Relaxed structures from a DFT study of BN adsorbed on Si-terminated CoSi2(111)

They can include metastable forms and reference structures, such as a clean host or a free molecule. Learned potentials proposed many of the starting structures, and made any amorphous part.

A slab (BCo36NSi72), relaxed in rev-vdW-DF2 with the first 54 atoms held:
110
Lattice="11.3475 0 0 -5.6737 9.8272 0 0 0 25" pbc="T T F"
Si 0 2.184 6
Si 3.783 2.184 6
Si 7.565 2.184 6
Si -1.891 5.46 6
Si 1.891 5.46 6
Si 5.674 5.46 6
Si -3.782 8.735 6
Si 0 8.735 6
Si 3.783 8.735 6
Co 1.891 1.092 6.772
Co 5.674 1.092 6.772
Co 9.456 1.092 6.772
Co 0 4.368 6.772
Co 3.783 4.368 6.772
Co 7.565 4.368 6.772
Co -1.891 7.643 6.772
Co 1.891 7.643 6.772
Co 5.674 7.643 6.772
Si 0 0 7.544
Si 3.783 0 7.544
Si 7.565 0 7.544
Si -1.891 3.276 7.544
Si 1.891 3.276 7.544
Si 5.674 3.276 7.544
Si -3.783 6.552 7.544
Si 0 6.552 7.544
Si 3.783 6.552 7.544
Si 1.891 1.092 9.088
Si 5.674 1.092 9.088
Si 9.456 1.092 9.088
Si 0 4.368 9.088
Si 3.783 4.368 9.088
Si 7.565 4.368 9.088
Si -1.891 7.643 9.088
Si 1.891 7.643 9.088
Si 5.674 7.643 9.088
Co 0 0 9.861
Co 3.783 0 9.861
Co 7.565 0 9.861
Co -1.891 3.276 9.861
Co 1.891 3.276 9.861
Co 5.674 3.276 9.861
Co -3.783 6.552 9.861
Co 0 6.552 9.861
Co 3.783 6.552 9.861
Si 0 2.184 10.633
Si 3.783 2.184 10.633
Si 7.565 2.184 10.633
Si -1.891 5.46 10.633
Si 1.891 5.46 10.633
Si 5.674 5.46 10.633
Si -3.782 8.735 10.633
Si 0 8.735 10.633
Si 3.783 8.735 10.633
Si -1.864 3.264 12.184
Si 1.921 3.266 12.192
Si 5.71 3.26 12.188
Si -3.749 6.526 12.198
Si 0.027 6.529 12.196
Si 3.822 6.533 12.194
Si -5.647 9.814 12.191
Si -1.857 9.808 12.188
Si 1.924 9.816 12.194
Co 0.023 2.177 12.936
Co 3.812 2.171 12.929
Co 1.924 5.45 12.933
Co 5.706 5.438 12.947
Co -3.756 8.722 12.928
Co 0.03 8.716 12.937
Co 3.811 8.717 12.938
Co 7.593 2.176 12.952
Co -1.864 5.438 12.954
Si 1.913 1.08 13.692
Si 5.696 1.082 13.697
Si 9.477 1.082 13.704
Si 0.028 4.358 13.72
Si 3.808 4.353 13.718
Si -1.869 7.626 13.709
Si 1.915 7.63 13.718
Si 5.699 7.624 13.71
Si 7.591 4.358 13.757
Si 0.046 2.163 15.242
Si 3.771 2.158 15.227
Si 1.921 5.444 15.249
Si -3.757 8.725 15.237
Si 7.592 2.192 15.261
Si -1.872 5.414 15.279
Si 5.687 5.421 15.267
Si 0.029 8.738 15.255
Si 3.804 8.732 15.253
Co 1.907 1.066 16
Co 5.685 1.114 15.991
Co 9.486 1.093 15.997
Co 3.808 4.34 16.028
Co 0.041 4.351 16.027
Co -1.852 7.622 16.009
Co 1.916 7.634 16.025
Co 5.68 7.621 16.011
Co 7.579 4.393 16.092
Si 7.578 0.005 16.669
Si 1.918 3.252 16.692
Si 0.028 6.542 16.683
Si 3.792 6.534 16.695
Si -3.761 6.64 16.654
Si -5.66 9.805 16.683
Si -1.868 9.814 16.674
Si -1.746 3.245 16.83
Si 5.579 3.212 16.869
B 8.081 3.627 17.994
N 6.767 3.764 18.016

A slab (BCo36NSi72), relaxed in rev-vdW-DF2 with the first 54 atoms held:
110
Lattice="11.3475 0 0 -5.6737 9.8272 0 0 0 25" pbc="T T F"
Si 0 2.184 6
Si 3.783 2.184 6
Si 7.565 2.184 6
Si -1.891 5.46 6
Si 1.891 5.46 6
Si 5.674 5.46 6
Si -3.782 8.735 6
Si 0 8.735 6
Si 3.783 8.735 6
Co 1.891 1.092 6.772
Co 5.674 1.092 6.772
Co 9.456 1.092 6.772
Co 0 4.368 6.772
Co 3.783 4.368 6.772
Co 7.565 4.368 6.772
Co -1.891 7.643 6.772
Co 1.891 7.643 6.772
Co 5.674 7.643 6.772
Si 0 0 7.544
Si 3.783 0 7.544
Si 7.565 0 7.544
Si -1.891 3.276 7.544
Si 1.891 3.276 7.544
Si 5.674 3.276 7.544
Si -3.783 6.552 7.544
Si 0 6.552 7.544
Si 3.783 6.552 7.544
Si 1.891 1.092 9.088
Si 5.674 1.092 9.088
Si 9.456 1.092 9.088
Si 0 4.368 9.088
Si 3.783 4.368 9.088
Si 7.565 4.368 9.088
Si -1.891 7.643 9.088
Si 1.891 7.643 9.088
Si 5.674 7.643 9.088
Co 0 0 9.861
Co 3.783 0 9.861
Co 7.565 0 9.861
Co -1.891 3.276 9.861
Co 1.891 3.276 9.861
Co 5.674 3.276 9.861
Co -3.783 6.552 9.861
Co 0 6.552 9.861
Co 3.783 6.552 9.861
Si 0 2.184 10.633
Si 3.783 2.184 10.633
Si 7.565 2.184 10.633
Si -1.891 5.46 10.633
Si 1.891 5.46 10.633
Si 5.674 5.46 10.633
Si -3.782 8.735 10.633
Si 0 8.735 10.633
Si 3.783 8.735 10.633
Si -1.856 3.258 12.191
Si 1.924 3.256 12.185
Si 5.709 3.258 12.192
Si -3.752 6.534 12.19
Si 0.032 6.529 12.191
Si 3.816 6.533 12.197
Si -5.641 9.807 12.197
Si -1.859 9.805 12.192
Si 1.926 9.807 12.194
Co 0.032 2.166 12.942
Co 3.812 2.167 12.935
Co 7.598 2.166 12.936
Co -1.87 5.447 12.93
Co 1.922 5.441 12.942
Co 5.708 5.442 12.939
Co -3.751 8.714 12.939
Co 0.032 8.715 12.936
Co 3.81 8.719 12.942
Si 1.917 1.082 13.702
Si 5.705 1.074 13.701
Si 9.491 1.083 13.724
Si 7.589 4.348 13.721
Si 0.023 4.354 13.703
Si 3.804 4.35 13.702
Si -1.863 7.632 13.721
Si 1.916 7.618 13.724
Si 5.698 7.629 13.716
Si 3.843 2.149 15.244
Si 7.594 2.164 15.246
Si -1.917 5.474 15.232
Si 0.032 8.719 15.246
Si 0.052 2.207 15.275
Si 1.897 5.402 15.276
Si 5.699 5.438 15.256
Si -3.751 8.723 15.256
Si 3.809 8.719 15.262
Co 1.933 1.092 15.995
Co 5.721 1.064 16.005
Co 9.495 1.08 16.027
Co 3.803 4.331 15.995
Co -0.079 4.412 16.024
Co 7.59 4.352 16.039
Co -1.865 7.629 16.039
Co 1.92 7.614 16.026
Co 5.702 7.627 16.019
Si 9.445 3.236 16.711
Si 5.688 3.255 16.696
Si -3.774 6.546 16.715
Si 3.807 6.523 16.678
Si 0.028 6.58 16.711
Si -5.637 9.819 16.678
Si -1.867 9.824 16.696
Si 1.927 9.806 16.705
Si 2.044 3.187 16.929
B 0.39 4.143 17.852
N 1.38 3.571 18.51

A slab (BCo36NSi72), relaxed in rev-vdW-DF2 with the first 54 atoms held:
110
Lattice="11.3475 0 0 -5.6737 9.8272 0 0 0 25" pbc="T T F"
Si 0 2.184 6
Si 3.783 2.184 6
Si 7.565 2.184 6
Si -1.891 5.46 6
Si 1.891 5.46 6
Si 5.674 5.46 6
Si -3.782 8.735 6
Si 0 8.735 6
Si 3.783 8.735 6
Co 1.891 1.092 6.772
Co 5.674 1.092 6.772
Co 9.456 1.092 6.772
Co 0 4.368 6.772
Co 3.783 4.368 6.772
Co 7.565 4.368 6.772
Co -1.891 7.643 6.772
Co 1.891 7.643 6.772
Co 5.674 7.643 6.772
Si 0 0 7.544
Si 3.783 0 7.544
Si 7.565 0 7.544
Si -1.891 3.276 7.544
Si 1.891 3.276 7.544
Si 5.674 3.276 7.544
Si -3.783 6.552 7.544
Si 0 6.552 7.544
Si 3.783 6.552 7.544
Si 1.891 1.092 9.088
Si 5.674 1.092 9.088
Si 9.456 1.092 9.088
Si 0 4.368 9.088
Si 3.783 4.368 9.088
Si 7.565 4.368 9.088
Si -1.891 7.643 9.088
Si 1.891 7.643 9.088
Si 5.674 7.643 9.088
Co 0 0 9.861
Co 3.783 0 9.861
Co 7.565 0 9.861
Co -1.891 3.276 9.861
Co 1.891 3.276 9.861
Co 5.674 3.276 9.861
Co -3.783 6.552 9.861
Co 0 6.552 9.861
Co 3.783 6.552 9.861
Si 0 2.184 10.633
Si 3.783 2.184 10.633
Si 7.565 2.184 10.633
Si -1.891 5.46 10.633
Si 1.891 5.46 10.633
Si 5.674 5.46 10.633
Si -3.782 8.735 10.633
Si 0 8.735 10.633
Si 3.783 8.735 10.633
Si -1.86 3.26 12.175
Si 1.916 3.271 12.179
Si 5.719 3.272 12.191
Si 0.012 6.531 12.194
Si 7.577 6.511 12.188
Si 3.763 6.567 12.202
Si -5.655 9.805 12.18
Si -1.863 9.81 12.179
Si 1.916 9.826 12.192
Co 0.023 2.166 12.92
Co 3.827 2.188 12.918
Co -1.877 5.425 12.948
Co 5.65 5.463 12.931
Co -3.762 8.691 12.915
Co 0.022 8.726 12.934
Co 7.615 2.181 12.967
Co 1.877 5.438 12.98
Co 3.795 8.769 12.991
Si 1.944 1.059 13.616
Si 5.711 1.083 13.703
Si 3.77 4.358 13.738
Si 7.547 4.376 13.708
Si -1.866 7.619 13.702
Si 1.902 7.636 13.723
Si 5.678 7.645 13.722
Si 9.489 1.121 13.796
Si -0.01 4.347 13.776
Si 0.154 2.131 15.144
Si 3.873 2.152 15.209
Si 5.575 5.489 15.238
Si -3.75 8.685 15.213
Si 0.017 8.728 15.249
Si 7.622 2.199 15.281
Si -1.903 5.427 15.254
Si 1.831 5.414 15.315
Si 3.805 8.841 15.325
Co 2.014 1.03 15.882
Co 5.756 1.088 16.015
Co 7.426 4.437 15.997
Co -1.874 7.599 16.008
Co 1.916 7.653 16.018
Co 5.65 7.675 16.036
Co 3.708 4.338 16.066
Co 9.635 1.281 16.248
Co -0.099 4.267 16.161
Si 0.135 0.005 16.717
Si 7.63 0.023 16.721
Si 5.611 3.272 16.686
Si 3.774 6.539 16.704
Si 0.011 6.568 16.675
Si 7.534 6.599 16.678
Si -1.83 9.792 16.673
Si 1.966 3.114 16.837
Si 9.106 3.479 16.88
B -0.562 2.509 17.406
N 0.551 3.203 17.852
